Relaxed crystal structures

Zr3Zn (Pm-3m), relaxed in r2SCAN+rVV10:
{"group": "Pm-3m", "cell": {"a": 4.326}, "sites": [["Zn", "1a", 0, 0, 0], ["Zr", "3c", 0, 0.5, 0.5]]}

Zr3Sn (Pm-3m), relaxed in r2SCAN+rVV10:
{"group": "Pm-3m", "cell": {"a": 4.452}, "sites": [["Sn", "1a", 0, 0, 0], ["Zr", "3c", 0, 0.5, 0.5]]}

Ti3Ge (Pm-3m), relaxed in r2SCAN+rVV10:
{"group": "Pm-3m", "cell": {"a": 3.986}, "sites": [["Ge", "1a", 0, 0, 0], ["Ti", "3c", 0, 0.5, 0.5]]}

Zr3Pb (Pm-3m), relaxed in r2SCAN+rVV10:
{"group": "Pm-3m", "cell": {"a": 4.487}, "sites": [["Pb", "1a", 0, 0, 0], ["Zr", "3c", 0, 0.5, 0.5]]}

La3Tl (Pm-3m), relaxed in r2SCAN+rVV10:
{"group": "Pm-3m", "cell": {"a": 5.035}, "sites": [["Tl", "1a", 0, 0, 0], ["La", "3c", 0, 0.5, 0.5]]}

La3Pb (Pm-3m), relaxed in r2SCAN+rVV10:
{"group": "Pm-3m", "cell": {"a": 5.045}, "sites": [["Pb", "1a", 0, 0, 0], ["La", "3c", 0, 0.5, 0.5]]}

Zr3Tl (Pm-3m), relaxed in r2SCAN+rVV10:
{"group": "Pm-3m", "cell": {"a": 4.455}, "sites": [["Tl", "1a", 0, 0, 0], ["Zr", "3c", 0, 0.5, 0.5]]}
